Relaxed point defects in NbSi2 (P6222)

Each is one defect in a periodic cell, named by the atoms that it adds and removes. Nearby atoms may have rearranged, and its site needn't be the most stable one. Unless it was free, the lattice is the bulk crystal's, which may come from another functional.

Ga in place of one Nb atom (GaNb23Si48), relaxed in r2SCAN:
72
Lattice="4.7955 8.3061 0 4.7955 -8.3061 0 0 0 -13.1587" pbc="T T T"
Si 7.197 2.848 -13.157
Si 2.401 3.039 -13.157
Nb 4.801 4.161 -13.155
Si 4.716 -6.94 -13.128
Si 4.786 -1.333 -13.135
Si 3.544 -4.825 -10.962
Si 6.07 -3.487 -10.963
Si 5.956 -0.681 -10.952
Nb 1.233 2.07 -10.98
Nb 5.989 2.062 -10.962
Si 6.063 4.8 -10.951
Nb 3.635 6.236 -10.97
Nb 3.599 -2.092 -10.942
Si 1.242 -0.699 -10.946
Si 3.639 0.639 -10.906
Si 8.456 0.659 -10.948
Si 3.564 3.499 -10.944
Si 6.06 -4.825 -8.774
Si 3.546 -3.506 -8.765
Nb 6.003 -2.084 -8.766
Si 8.467 -0.673 -8.766
Si 1.148 0.654 -8.774
Si 5.938 0.657 -8.764
Nb 3.602 2.074 -8.756
Nb 8.396 2.065 -8.77
Si 6.056 3.476 -8.765
Si 3.548 4.819 -8.768
Nb 6.001 6.213 -8.753
Si 3.657 -0.685 -8.747
Si 4.802 -6.996 -6.585
Nb 4.801 -4.164 -6.582
Si 2.402 -2.859 -6.578
Si 7.197 -2.85 -6.578
Si 4.801 -1.33 -6.58
Nb 2.402 -0.007 -6.578
Nb 7.197 -0.011 -6.578
Si 4.797 1.31 -6.571
Si 2.402 2.838 -6.578
Si 7.197 2.827 -6.578
Nb 4.798 4.142 -6.574
Si 4.798 6.977 -6.576
Si 3.543 -4.83 -4.391
Si 6.051 -3.487 -4.389
Nb 3.597 -2.093 -4.404
Si 1.145 -0.685 -4.409
Si 5.926 -0.673 -4.39
Si 3.654 0.654 -4.382
Si 8.456 0.657 -4.392
Nb 1.2 2.074 -4.399
Nb 5.997 2.066 -4.386
Si 3.538 3.481 -4.382
Si 6.052 4.801 -4.392
Nb 3.594 6.222 -4.391
Nb 3.609 -6.244 -2.194
Si 6.033 -4.807 -2.212
Si 3.535 -3.506 -2.205
Nb 5.963 -2.07 -2.187
Si 3.559 -0.699 -2.21
Si 8.436 -0.681 -2.204
Si 1.163 0.637 -2.249
Si 5.936 0.66 -2.209
Nb 3.568 2.069 -2.176
Si 6.054 3.482 -2.194
Si 3.527 4.819 -2.193
Nb 5.998 6.214 -2.216
Nb 4.797 -4.146 -0.001
Si 2.401 -2.875 0
Si 7.197 -2.769 0.001
Nb 7.196 -0.003 0.001
Ga 2.404 0.43 0.001
Si 4.883 1.369 -0.028
Si 4.812 6.975 -0.022

Ga in place of one Si atom (GaNb24Si47), relaxed in r2SCAN:
72
Lattice="4.7955 8.3061 0 4.7955 -8.3061 0 0 0 -13.1587" pbc="T T T"
Nb 7.169 -0.016 -13.155
Si 2.382 2.825 -13.15
Si 3.552 -4.824 -10.973
Si 6.054 -3.494 -10.958
Nb 3.595 -2.077 -10.965
Si 1.138 -0.65 -10.977
Si 5.938 -0.659 -10.959
Si 3.655 0.658 -10.963
Si 8.443 0.651 -10.957
Nb 5.996 2.076 -10.965
Si 3.541 3.497 -10.963
Si 6.056 4.809 -10.966
Nb 3.599 6.226 -10.96
Nb 1.221 2.083 -10.92
Nb 3.598 -6.229 -8.768
Si 6.053 -4.805 -8.762
Si 3.54 -3.497 -8.775
Nb 5.997 -2.074 -8.769
Si 3.653 -0.662 -8.771
Si 8.449 -0.659 -8.773
Si 1.141 0.652 -8.764
Si 5.936 0.66 -8.772
Nb 3.594 2.077 -8.771
Si 6.053 3.495 -8.773
Si 3.542 4.812 -8.769
Nb 5.994 6.228 -8.774
Si 4.796 -6.989 -6.579
Nb 4.796 -4.151 -6.579
Si 2.397 -2.834 -6.583
Si 7.194 -2.834 -6.576
Si 4.796 -1.319 -6.579
Nb 2.399 -0.001 -6.577
Nb 7.192 -0.001 -6.581
Si 4.796 1.318 -6.579
Si 2.399 2.835 -6.578
Si 7.192 2.835 -6.58
Nb 4.796 4.153 -6.579
Si 4.796 6.985 -6.579
Nb 5.993 -6.229 -4.391
Si 3.538 -4.805 -4.397
Si 6.051 -3.497 -4.383
Nb 3.594 -2.074 -4.39
Si 1.142 -0.659 -4.386
Si 5.938 -0.662 -4.387
Si 3.655 0.66 -4.387
Si 8.45 0.652 -4.394
Nb 5.997 2.077 -4.388
Si 3.538 3.495 -4.385
Si 6.049 4.812 -4.39
Nb 3.597 6.228 -4.384
Si 6.039 -4.824 -2.186
Si 3.537 -3.494 -2.2
Nb 5.996 -2.077 -2.194
Si 3.653 -0.659 -2.2
Si 8.453 -0.65 -2.182
Si 1.148 0.651 -2.201
Si 5.936 0.658 -2.195
Nb 3.595 2.076 -2.193
Nb 8.37 2.083 -2.239
Si 6.05 3.497 -2.195
Si 3.535 4.809 -2.193
Nb 5.992 6.226 -2.198
Ga 4.796 -6.944 0
Nb 4.796 -4.114 0
Si 2.394 -2.834 -0.001
Si 7.197 -2.834 0.001
Si 4.796 -1.316 0
Nb 2.422 -0.016 -0.004
Si 4.796 1.323 0
Si 7.209 2.825 -0.009
Nb 4.796 4.151 0
Si 4.796 6.973 0
